Relaxed structures: Cmcm TaB(010) on I4/mcm Co2B(101)

6 cells of TaB(010) on 4 of Co2B(101), with [001] along [10-1]; the film is strained by +3.0% and +0.1% in the plane and −0.5% along its normal. The learned potential PET-MAD placed the film on the substrate, for up to three pairs of terminations. DFT then relaxed up to 6 Å on each side of the interface, with the rest of the substrate held and the rest of the film rigid, and the same atoms of each slab alone.

The interface (64 B, 56 Co and 36 Ta atoms), relaxed in r2SCAN+rVV10:
156
Lattice="5.1771 3.9182 0 -5.9308 7.8363 0 0 0 36" pbc="T T F"
Co -1.991 3.618 6.502
Co 2.08 3.618 6.502
Co -4.956 7.536 6.502
Co -0.885 7.536 6.502
B 2.011 1.522 6.764
B -0.954 5.44 6.764
B 3.117 5.44 6.764
B 0.151 9.358 6.764
Co -0.025 2.024 7.026
Co -2.99 5.943 7.026
Co 1.081 5.943 7.026
Co -1.884 9.861 7.026
Co -0.025 4.101 8.108
Co 4.047 4.101 8.108
Co -2.99 8.019 8.108
Co 1.081 8.019 8.108
B 0.905 0.685 8.37
B -2.06 4.603 8.37
B 2.011 4.603 8.37
B -0.955 8.521 8.37
Co 1.942 2.508 8.632
Co -1.024 6.426 8.632
Co 3.047 6.426 8.632
Co 0.082 10.344 8.632
Co -0.131 1.944 9.714
Co -3.097 5.862 9.714
Co 0.974 5.862 9.714
Co -1.991 9.78 9.714
B 0.905 3.766 9.976
B 4.976 3.766 9.976
B -2.06 7.684 9.976
B 2.011 7.684 9.976
Co -1.131 4.269 10.238
Co 2.941 4.269 10.238
Co -4.096 8.187 10.238
Co -0.025 8.187 10.238
Co 1.835 2.427 11.32
Co -1.131 6.345 11.32
Co 2.941 6.345 11.32
Co -0.025 10.263 11.32
B -0.201 2.929 11.582
B 3.87 2.929 11.582
B -3.166 6.847 11.582
B 0.905 6.847 11.582
Co -0.27 0.834 11.844
Co -3.236 4.752 11.844
Co 0.836 4.752 11.844
Co -2.13 8.67 11.844
Co -1.234 4.168 12.91
Co -0.137 8.121 12.901
Co 2.843 4.166 12.984
Co -4.215 8.105 12.961
B -1.288 2.095 13.193
B 2.776 2.1 13.228
B -4.281 6.034 13.196
B -0.2 5.998 13.167
Co -2.248 6.529 13.425
Co 1.856 6.503 13.438
Co 0.766 2.574 13.488
Co -1.122 10.432 13.484
Co -0.389 0.752 14.545
Co 0.767 4.649 14.517
Co -3.365 4.682 14.476
Co -2.278 8.577 14.502
B -1.332 5.191 14.694
B 1.648 1.265 14.927
B 2.78 5.145 14.877
B -0.224 9.112 14.881
Co -0.251 7.001 14.967
Co -1.298 3.087 15.074
Co -4.374 6.987 15.141
Co 2.761 3.039 15.23
Co -2.32 6.501 16.125
Co 1.758 6.477 16.054
B -2.358 4.426 16.189
B -1.276 8.363 16.163
B 0.555 0.558 16.253
B 1.735 4.424 16.357
Co 0.635 2.674 16.491
Co -0.411 5.044 16.507
Co 0.813 8.537 16.663
Co 3.673 5.019 16.8
Co -3.308 8.686 16.838
Co -1.012 10.399 16.766
Ta -1.61 3.518 18.217
Ta 2.871 2.987 18.301
Ta -3.676 6.301 18.317
Ta 1.049 5.523 18.361
Ta -1.068 8.154 18.37
Ta 0.378 0.952 18.457
B 3.284 5.219 19.139
B -1.313 5.874 19.105
B 1.25 7.865 19.063
B -3.302 8.523 19.136
B -0.762 10.442 19.125
B 0.65 3.242 19.173
B -2.616 4.907 20.022
B -0.644 2.3 20.146
B -0.022 6.847 20.1
B -2.024 9.491 20.144
B 1.955 4.235 20.161
B -4.59 7.51 20.203
Ta -0.344 4.577 20.845
Ta 2.257 6.551 20.843
Ta 0.281 9.139 20.849
Ta 1.643 1.972 20.894
Ta 4.222 3.921 20.885
Ta -2.308 7.176 20.862
Ta -0.645 2.293 22.688
Ta 1.946 4.257 22.689
Ta -2.619 4.905 22.677
Ta -0.028 6.863 22.675
Ta -4.594 7.513 22.69
Ta -2.004 9.47 22.686
B 1.642 1.965 23.396
B 4.231 3.925 23.396
B -0.335 4.577 23.396
B 2.254 6.537 23.396
B -2.312 7.19 23.396
B 0.277 9.149 23.396
B 0.348 0.987 24.463
B 2.937 2.946 24.463
B -1.629 3.599 24.463
B 0.96 5.558 24.463
B -3.606 6.211 24.463
B -1.017 8.17 24.463
Ta 0.654 3.272 25.169
Ta 3.243 5.231 25.169
Ta -1.323 5.885 25.169
Ta 1.266 7.844 25.169
Ta -3.3 8.497 25.169
Ta -0.711 10.456 25.169
Ta 0.348 0.983 26.971
Ta 2.937 2.942 26.971
Ta -1.629 3.595 26.971
Ta 0.96 5.554 26.971
Ta -3.606 6.207 26.971
Ta -1.017 8.167 26.971
B 0.654 3.271 27.701
B 3.243 5.23 27.701
B -1.322 5.883 27.701
B 1.266 7.842 27.701
B -3.299 8.495 27.701
B -0.711 10.454 27.701
B -0.642 2.288 28.722
B 1.947 4.247 28.722
B -2.619 4.9 28.722
B -0.03 6.859 28.722
B -4.596 7.512 28.722
B -2.007 9.471 28.722
Ta 1.64 1.963 29.42
Ta 4.228 3.922 29.42
Ta -0.337 4.575 29.42
Ta 2.252 6.534 29.42
Ta -2.314 7.187 29.42
Ta 0.275 9.146 29.42

The strained slab of Cmcm TaB(010) alone (36 B and 36 Ta atoms), relaxed in r2SCAN+rVV10:
72
Lattice="5.1771 3.9182 0 -5.9308 7.8363 0 0 0 24" pbc="T T F"
Ta 0.364 1.003 6.474
Ta 2.953 2.962 6.474
Ta -1.613 3.615 6.474
Ta 0.976 5.574 6.474
Ta -3.59 6.227 6.474
Ta -1.001 8.187 6.474
B 0.67 3.289 7.176
B 3.259 5.248 7.176
B -1.307 5.901 7.176
B 1.282 7.86 7.176
B -3.284 8.513 7.176
B -0.695 10.472 7.176
B -0.624 2.31 8.194
B 1.965 4.269 8.194
B -2.6 4.922 8.194
B -0.012 6.881 8.194
B -4.577 7.534 8.194
B -1.989 9.493 8.194
Ta 1.659 1.983 8.928
Ta 4.248 3.942 8.928
Ta -0.318 4.596 8.928
Ta 2.271 6.555 8.928
Ta -2.295 7.208 8.928
Ta 0.294 9.167 8.928
Ta -0.623 2.309 10.762
Ta 1.965 4.269 10.762
Ta -2.6 4.922 10.762
Ta -0.012 6.881 10.762
Ta -4.577 7.534 10.762
Ta -1.989 9.493 10.762
B 1.659 1.983 11.469
B 4.248 3.942 11.469
B -0.318 4.595 11.469
B 2.271 6.554 11.469
B -2.295 7.207 11.469
B 0.294 9.166 11.469
B 0.365 1.004 12.536
B 2.954 2.963 12.536
B -1.611 3.617 12.536
B 0.977 5.576 12.536
B -3.588 6.229 12.536
B -1 8.188 12.536
Ta 0.672 3.29 13.242
Ta 3.26 5.249 13.242
Ta -1.305 5.902 13.242
Ta 1.283 7.861 13.242
Ta -3.282 8.514 13.242
Ta -0.694 10.473 13.242
Ta 0.366 1 15.044
Ta 2.954 2.96 15.044
Ta -1.611 3.613 15.044
Ta 0.977 5.572 15.044
Ta -3.588 6.225 15.044
Ta -1 8.184 15.044
B 0.672 3.288 15.774
B 3.26 5.247 15.774
B -1.305 5.9 15.774
B 1.284 7.859 15.774
B -3.282 8.512 15.774
B -0.693 10.471 15.774
B -0.624 2.305 16.795
B 1.964 4.264 16.795
B -2.601 4.917 16.795
B -0.013 6.877 16.795
B -4.578 7.529 16.795
B -1.99 9.489 16.795
Ta 1.657 1.98 17.493
Ta 4.246 3.939 17.493
Ta -0.32 4.592 17.493
Ta 2.269 6.551 17.493
Ta -2.297 7.204 17.493
Ta 0.292 9.163 17.493

The interface (64 B, 56 Co and 36 Ta atoms), relaxed in r2SCAN+rVV10:
156
Lattice="5.1771 3.9182 0 -5.9308 7.8363 0 0 0 38.4" pbc="T T F"
Co -1.991 3.618 7.699
Co 2.08 3.618 7.699
Co -4.956 7.536 7.699
Co -0.885 7.536 7.699
B 2.011 1.522 7.961
B -0.954 5.44 7.961
B 3.117 5.44 7.961
B 0.151 9.358 7.961
Co -0.025 2.024 8.223
Co -2.99 5.943 8.223
Co 1.081 5.943 8.223
Co -1.884 9.861 8.223
Co -0.025 4.101 9.305
Co 4.047 4.101 9.305
Co -2.99 8.019 9.305
Co 1.081 8.019 9.305
B 0.905 0.685 9.567
B -2.06 4.603 9.567
B 2.011 4.603 9.567
B -0.955 8.521 9.567
Co 1.942 2.508 9.829
Co -1.024 6.426 9.829
Co 3.047 6.426 9.829
Co 0.082 10.344 9.829
Co -0.131 1.944 10.911
Co -3.097 5.862 10.911
Co 0.974 5.862 10.911
Co -1.991 9.78 10.911
B 0.905 3.766 11.173
B 4.976 3.766 11.173
B -2.06 7.684 11.173
B 2.011 7.684 11.173
Co -1.131 4.269 11.434
Co 2.941 4.269 11.434
Co -4.096 8.187 11.434
Co -0.025 8.187 11.434
Co 1.835 2.427 12.517
Co -1.131 6.345 12.517
Co 2.941 6.345 12.517
Co -0.025 10.263 12.517
B -0.201 2.929 12.778
B 3.87 2.929 12.778
B -3.166 6.847 12.778
B 0.905 6.847 12.778
Co -0.27 0.834 13.04
Co -3.236 4.752 13.04
Co 0.836 4.752 13.04
Co -2.13 8.67 13.04
Co -1.236 4.192 14.136
Co 2.829 4.192 14.123
Co -4.205 8.096 14.098
Co -0.124 8.115 14.111
B -1.308 2.112 14.398
B 2.757 2.112 14.375
B -4.259 5.989 14.392
B -0.181 6.002 14.396
Co 0.74 2.613 14.649
Co -2.223 6.51 14.646
Co -1.124 10.44 14.627
Co 1.85 6.539 14.672
Co -2.248 8.605 15.644
Co -0.365 0.75 15.667
Co -3.262 4.693 15.823
Co 0.794 4.665 15.762
B 1.641 1.26 15.983
B -1.226 5.23 15.974
B 2.795 5.231 15.971
B -0.213 9.121 15.965
Co -4.302 6.994 16.228
Co -0.174 7.007 16.224
Co -1.373 3.108 16.298
Co 2.657 3.102 16.281
B -1.257 8.324 17.33
Co 0.602 2.468 17.402
Co -2.212 6.488 17.413
B -5.348 8.256 17.425
Co -1.291 10.421 17.388
Co 1.754 6.534 17.499
B 1.658 4.224 17.82
Co -0.358 4.78 17.816
Co 3.678 4.819 17.754
Co -3.293 8.706 17.772
Co 0.613 8.969 17.818
B -2.557 4.577 18.025
B 0.768 3.352 19.208
B -1.238 5.809 19.249
B 1.459 7.784 19.231
B -0.482 10.383 19.232
B 3.397 5.207 19.555
B -3.181 8.473 19.603
Ta 0.507 0.987 19.737
Ta 3.059 2.932 19.682
Ta -0.904 8.11 19.679
Ta -1.486 3.514 19.816
Ta -3.452 6.184 19.847
Ta 1.102 5.538 19.869
Ta -0.568 10.428 21.624
Ta 0.802 3.245 21.652
Ta 3.379 5.194 21.729
Ta -1.185 5.845 21.666
Ta 1.408 7.811 21.665
Ta -3.146 8.469 21.742
B 0.493 0.953 22.344
B 3.085 2.916 22.341
B -0.869 8.142 22.342
B -1.486 3.57 22.352
B 1.096 5.528 22.366
B -3.468 6.178 22.354
B 0.42 9.126 23.447
B 1.782 1.954 23.479
B 4.39 3.886 23.471
B -0.186 4.551 23.46
B 2.394 6.523 23.48
B -2.153 7.152 23.481
Ta -0.491 2.267 24.175
Ta 2.096 4.222 24.179
Ta -2.473 4.879 24.176
Ta 0.117 6.84 24.175
Ta -4.447 7.487 24.176
Ta -1.854 9.452 24.179
Ta 1.79 1.94 25.974
Ta 4.379 3.899 25.974
Ta -0.187 4.552 25.974
Ta 2.402 6.511 25.974
Ta -2.164 7.164 25.974
Ta 0.425 9.123 25.974
B -0.492 2.265 26.666
B 2.097 4.224 26.666
B -2.469 4.877 26.666
B 0.12 6.836 26.666
B -4.446 7.489 26.666
B -1.857 9.448 26.666
B 0.803 3.245 27.78
B 3.392 5.204 27.78
B -1.174 5.857 27.78
B 1.415 7.816 27.78
B -3.151 8.469 27.78
B -0.562 10.428 27.78
Ta 0.498 0.958 28.428
Ta 3.087 2.917 28.428
Ta -1.479 3.57 28.428
Ta 1.11 5.529 28.428
Ta -3.455 6.182 28.428
Ta -0.867 8.141 28.428
Ta 0.804 3.245 30.334
Ta 3.393 5.204 30.334
Ta -1.173 5.857 30.334
Ta 1.416 7.816 30.334
Ta -3.15 8.469 30.334
Ta -0.561 10.429 30.334
B 0.498 0.959 30.697
B 3.087 2.918 30.697
B -1.479 3.571 30.697
B 1.11 5.53 30.697
B -3.455 6.183 30.697
B -0.867 8.142 30.697

The strained slab of Cmcm TaB(010) alone (36 B and 36 Ta atoms), relaxed in r2SCAN+rVV10:
72
Lattice="5.1771 3.9182 0 -5.9308 7.8363 0 0 0 25.6" pbc="T T F"
B 0.822 3.271 7.094
B 3.41 5.23 7.094
B -1.155 5.883 7.094
B 1.433 7.842 7.094
B -3.132 8.495 7.094
B -0.544 10.454 7.094
Ta 0.516 0.985 7.522
Ta 3.104 2.944 7.522
Ta -1.461 3.597 7.522
Ta 1.127 5.556 7.522
Ta -3.438 6.209 7.522
Ta -0.849 8.168 7.522
Ta 0.822 3.271 9.428
Ta 3.41 5.23 9.428
Ta -1.155 5.883 9.428
Ta 1.433 7.842 9.428
Ta -3.132 8.495 9.428
Ta -0.544 10.454 9.428
B 0.516 0.985 10.059
B 3.104 2.944 10.059
B -1.461 3.597 10.059
B 1.127 5.556 10.059
B -3.438 6.209 10.059
B -0.85 8.168 10.059
B 1.81 1.965 11.205
B 4.398 3.924 11.205
B -0.167 4.577 11.205
B 2.422 6.536 11.205
B -2.144 7.189 11.205
B 0.445 9.148 11.205
Ta -0.473 2.291 11.907
Ta 2.116 4.25 11.907
Ta -2.45 4.903 11.907
Ta 0.139 6.862 11.907
Ta -4.427 7.515 11.907
Ta -1.838 9.474 11.907
Ta 1.81 1.965 13.705
Ta 4.398 3.924 13.705
Ta -0.167 4.577 13.705
Ta 2.421 6.536 13.705
Ta -2.144 7.189 13.705
Ta 0.444 9.148 13.705
B -0.472 2.291 14.398
B 2.116 4.25 14.398
B -2.449 4.903 14.398
B 0.139 6.862 14.398
B -4.426 7.515 14.398
B -1.838 9.474 14.398
B 0.823 3.271 15.512
B 3.411 5.23 15.512
B -1.154 5.883 15.512
B 1.434 7.842 15.512
B -3.131 8.495 15.512
B -0.543 10.454 15.512
Ta 0.518 0.983 16.16
Ta 3.106 2.943 16.16
Ta -1.459 3.595 16.16
Ta 1.129 5.555 16.16
Ta -3.436 6.208 16.16
Ta -0.848 8.167 16.16
Ta 0.824 3.271 18.066
Ta 3.412 5.23 18.066
Ta -1.153 5.883 18.066
Ta 1.435 7.842 18.066
Ta -3.13 8.495 18.066
Ta -0.542 10.454 18.066
B 0.518 0.985 18.429
B 3.106 2.944 18.429
B -1.459 3.597 18.429
B 1.129 5.556 18.429
B -3.436 6.209 18.429
B -0.847 8.168 18.429
